Relaxed crystal structures

CrSi2P2Cl2 (Cm), relaxed in r2SCAN:
{"group": "Cm", "cell": {"a": 6.192, "b": 3.508, "c": 14.393, "beta": 87.79}, "sites": [["Cr", "2a", 0, 0, 0], ["Cl", "2a", 0.3714, 0, 0.1013], ["Cl", "2a", 0.6286, 0, 0.8987], ["P", "2a", 0.0129, 0, 0.349], ["P", "2a", -0.0141, 0, 0.6512], ["Si", "2a", 0.3387, 0, 0.4178], ["Si", "2a", 0.3239, 0, 0.5824]]}

CrSi2P2Br2 (Cm), relaxed in r2SCAN:
{"group": "Cm", "cell": {"a": 6.26, "b": 3.571, "c": 14.827, "beta": 87.89}, "sites": [["Cr", "2a", 0, 0, 0], ["Br", "2a", 0.3708, 0, 0.1095], ["Br", "2a", 0.6293, 0, 0.8905], ["P", "2a", 0.011, 0, 0.355], ["P", "2a", 0.9857, 0, 0.6459], ["Si", "2a", 0.3378, 0, 0.4206], ["Si", "2a", 0.3239, 0, 0.5804]]}

Mg2Cr5S7 (P1), relaxed in r2SCAN:
{"group": "P1", "cell": {"a": 3.538, "b": 3.638, "c": 21.002, "alpha": 86.19, "beta": 90.34, "gamma": 118.74}, "sites": [["Mg", "1a", 0, 0, 0], ["Mg", "1a", 0.1704, 0.3239, 0.2905], ["Cr", "1a", 0.2659, 0.524, 0.1443], ["Cr", "1a", 0.8217, 0.6128, 0.4321], ["Cr", "1a", 0.8798, 0.7084, 0.5766], ["Cr", "1a", 0.8359, 0.6376, 0.7163], ["Cr", "1a", 0.722, 0.4503, 0.8559], ["S", "1a", 0.6633, 0.322, 0.0716], ["S", "1a", 0.8649, 0.7183, 0.2171], ["S", "1a", 0.4822, -0.0587, 0.3624], ["S", "1a", 0.2165, 0.3939, 0.5094], ["S", "1a", 0.5345, 1.0269, 0.6458], ["S", "1a", 0.1093, 0.2262, 0.7859], ["S", "1a", 0.3375, 0.6807, 0.927]]}

Ga2CrS2Cl2 (Cm), relaxed in r2SCAN:
{"group": "Cm", "cell": {"a": 6.341, "b": 3.545, "c": 14.269, "beta": 87.59}, "sites": [["Cr", "2a", 0, 0, 0], ["Cl", "2a", 0.3684, 0, 0.1003], ["Cl", "2a", 0.6316, 0, 0.8997], ["S", "2a", 0.0155, 0, 0.3398], ["S", "2a", 0.9852, 0, 0.6603], ["Ga", "2a", 0.339, 0, 0.4144], ["Ga", "2a", 0.3227, 0, 0.5858]]}
